Relaxed surfaces of Li2CdSiTe4 (I-4)

Miller indices refer to the conventional cell with roughly a = 6.3 Å, c = 11.7 Å. A slab's termination, or an adsorbate's site, needn't be the most stable one. Unless it was free, the lattice is the bulk crystal's, which may come from another functional.

A (101) slab (3 Cd, 6 Li, 3 Si and 12 Te atoms), relaxed in r2SCAN+rVV10 with the first 10 atoms held:
24
Lattice="6.4001 0 0 -3.2 6.7613 0 0 0 30.4845" pbc="T T F"
Li 0 6.356 12.019
Te 1.775 4.319 12.828
Cd 0 2.218 13.428
Te -1.677 6.758 14.25
Si 3.2 4.841 14.838
Te 4.625 2.877 15.512
Li 3.2 0.703 16.247
Te 1.677 5.41 16.761
Li 0 3.326 17.657
Te 1.775 1.29 18.466
Te 5.043 0.594 7.183
Te 1.579 2.907 8.433
Cd 0.359 5.394 8.394
Si 0.001 1.109 9.169
Te -1.835 5.875 10.008
Li 3.163 3.62 10.489
Te 4.89 1.661 11.159
Cd 3.168 5.888 19.021
Te -1.614 3.739 19.939
Si 3.187 1.834 20.536
Li 0.164 1.695 20.723
Te 1.452 6.632 21.194
Li 0.148 4.398 21.983
Te 1.927 2.373 22.584

A (100) slab (4 Cd, 8 Li, 4 Si and 16 Te atoms), relaxed in r2SCAN+rVV10:
32
Lattice="6.4001 0 0 0 11.9121 0 0 0 27.0268" pbc="T T F"
Te 4.34 10.934 7.185
Te 1.862 7.811 7.295
Li 0.037 9.678 8.192
Si 3.23 9.364 8.73
Li 3.081 0.91 8.759
Cd 0.414 6.521 9.28
Te 1.671 10.798 10.157
Te 1.62 4.259 10.293
Te 4.674 7.958 10.35
Te 5.284 1.443 10.464
Li 3.136 6.103 11.721
Si 0.032 3.125 11.913
Li 6.368 9.478 12.001
Cd 3.246 0.384 12.075
Te 4.932 4.69 13.168
Te 1.742 7.836 13.415
Te 1.458 1.88 13.612
Te 4.668 10.646 13.859
Li 3.232 3.522 15.026
Cd 6.354 6.34 14.951
Si 3.168 9.081 15.114
Li 0.065 0.147 15.306
Te 4.316 7.399 16.563
Te 4.926 2.002 16.677
Te 1.58 10.215 16.734
Te 1.529 4.841 16.869
Cd 2.786 0.565 17.747
Si 6.37 3.407 18.297
Li 0.119 6.866 18.268
Li 3.163 3.722 18.834
Te 1.338 1.855 19.731
Te 5.26 4.978 19.841

A (211) slab (4 Cd, 8 Li, 4 Si and 16 Te atoms), relaxed in r2SCAN+rVV10 with the first 13 atoms held:
32
Lattice="7.4803 0 0 -0.7335 11.7192 0 0 0 25.0633" pbc="T T F"
Te 4.663 7.488 10.729
Cd 2.004 8.395 10.916
Te 3.603 3.219 11.126
Li 1.002 4.198 11.612
Te 1.841 11.052 11.835
Li 0 0 12.307
Te 0.649 6.751 12.756
Si 5.745 7.522 13.003
Te -0.079 2.416 13.512
Cd 4.742 3.324 13.699
Te 5.607 9.867 13.909
Li 3.007 10.845 14.395
Te 4.579 5.98 14.618
Te 3.242 5.128 6.868
Te 2.76 0.718 7.908
Si 1.399 6.036 8.007
Te 1.108 8.465 8.178
Cd 0.482 1.945 8.751
Te 7.183 4.574 9.086
Li 6.1 9.24 9.224
Li 4.465 5.105 9.35
Te 6.152 0.135 9.901
Si 3.729 0.864 10.186
Li 1.917 6.806 15.31
Te 3.419 1.851 15.705
Si 0.944 2.545 15.853
Cd -0.019 10.324 15.999
Te 2.366 9.236 16.525
Li 5.644 4.255 16.58
Te 0.803 4.745 16.93
Li 3.764 11.51 17.215
Te 7.266 0.871 17.362
